Relaxed surfaces of ZrHfO4 (I-4m2)

Miller indices refer to the conventional cell with roughly a = 4.0 Å, c = 10.7 Å. A slab's termination, or an adsorbate's site, needn't be the most stable one. Unless it was free, the lattice is the bulk crystal's, which may come from another functional.

A (101) slab (4 Hf, 16 O and 4 Zr atoms), relaxed in r2SCAN with the first 10 atoms held:
24
Lattice="4.0029 0 0 -2.0014 5.6756 0 0 0 28.6847" pbc="T T F"
Zr 2.001 2.852 12.007
O 0 3.346 12.193
O 2.001 4.871 12.767
Hf 0 5.337 12.943
O 2.001 1.653 13.693
O 0 5.098 14.991
Zr 2.001 1.441 15.752
O 0 1.935 15.938
O 2.001 3.46 16.513
Hf 0 3.926 16.689
O 2.001 2.38 7.543
O 0 4.81 8.17
Zr 2.001 4.178 8.308
O 0 0.6 9.026
Hf 2.001 1.102 9.094
O 2.001 3.145 9.973
O 2.001 0.858 11.214
O 2.001 0.214 17.475
O 0 3.593 18.709
Zr 0 5.671 19.62
O 0 0.533 19.69
Hf 0 2.591 20.36
O 2.001 2.012 20.523
O 0 4.386 21.146

A (100) slab (6 Hf, 24 O and 6 Zr atoms), relaxed in r2SCAN:
36
Lattice="4.0029 0 0 0 10.622 0 0 0 25.0071" pbc="T T F"
O 2.001 0.476 7.291
O 0 2.203 7.331
O 2.001 4.613 7.511
O 0 8.636 7.513
Hf 2.001 2.673 7.644
Zr 0 10.569 7.619
Zr 2.001 5.313 9.373
O 0 5.862 9.435
O 2.001 7.469 9.441
Hf 0 7.98 9.407
O 2.001 2.997 9.546
O 0 10.237 9.548
O 2.001 4.748 11.433
O 0 8.507 11.447
Zr 0 0.014 11.603
O 2.001 0.525 11.603
O 0 2.165 11.594
Hf 2.001 2.648 11.592
Zr 2.001 5.325 13.404
O 0 5.836 13.404
O 2.001 7.476 13.413
Hf 0 7.959 13.416
O 2.001 3.196 13.56
O 0 10.059 13.574
O 2.001 4.926 15.459
O 0 8.308 15.461
Zr 0 0.002 15.634
O 2.001 0.551 15.572
O 0 2.158 15.566
Hf 2.001 2.669 15.6
Zr 2.001 5.258 17.388
Hf 0 7.984 17.363
O 2.001 3.325 17.494
O 0 9.924 17.496
O 0 5.787 17.716
O 2.001 7.514 17.677

A (001) slab (3 Hf, 12 O and 3 Zr atoms), relaxed in r2SCAN with the first 6 atoms held:
18
Lattice="4.0029 0 0 0 4.0029 0 0 0 29.3031" pbc="T T F"
O 0 2.001 12.811
Zr 2.001 2.001 13.339
O 2.001 0 13.866
O 2.001 2.001 15.496
Hf 2.001 0 15.994
O 0 0 16.492
O 2.001 0 7.516
Zr 0 0 8.072
O 0 2.001 8.577
O 0 0 10.171
Hf 0 2.001 10.677
O 2.001 2.001 11.183
O 2.001 0 18.12
Zr 0 0 18.657
O 0 2.001 19.195
O 0 0 20.781
Hf 0 2.001 21.255
O 2.001 2.001 21.782

A (213) slab (7 Hf, 28 O and 7 Zr atoms), relaxed in r2SCAN with the first 16 atoms held:
42
Lattice="6.0182 0 0 1.3312 8.8511 0 0 0 26.9183" pbc="T T F"
O 2.224 5.096 11.43
Zr 2.025 0.601 11.669
Hf 5.034 1.958 12.068
O 6.139 6.318 12.293
O 3.929 0.314 12.642
O 3.156 7.672 12.705
O 0.893 1.676 13.028
Zr 2.025 6.031 13.266
Hf 5.034 7.389 13.666
O 4.807 2.897 13.89
O 3.929 5.745 14.24
O 1.825 4.251 14.303
O 6.911 7.107 14.626
Zr 0.693 2.611 14.864
Hf 3.702 3.969 15.263
O 4.807 8.328 15.488
O 2.86 7.875 7.582
O 4.533 0.081 7.977
Zr 4.553 7.523 8.521
Hf 1.546 8.586 8.912
O 1.493 4.157 9.194
O 4.505 5.493 9.26
O 6.608 7.038 9.54
O 3.56 8.329 9.997
Zr 3.227 4.067 10.092
Hf 6.34 5.242 10.43
O 0.159 0.958 10.615
O 3.186 2.172 10.963
O 5.174 3.76 11.141
O 0.588 0.798 15.796
O 2.569 2.387 15.979
O 5.541 3.615 16.307
Zr 6.728 8.184 16.517
Hf 2.496 0.499 16.809
O 3.45 5.074 16.929
O 6.517 6.368 17.389
O 4.223 0.417 17.732
O 2.593 7.933 17.687
Zr 5.523 4.824 18.065
Hf 2.505 5.921 18.373
O 1.214 4.523 18.997
O 4.191 5.594 19.336
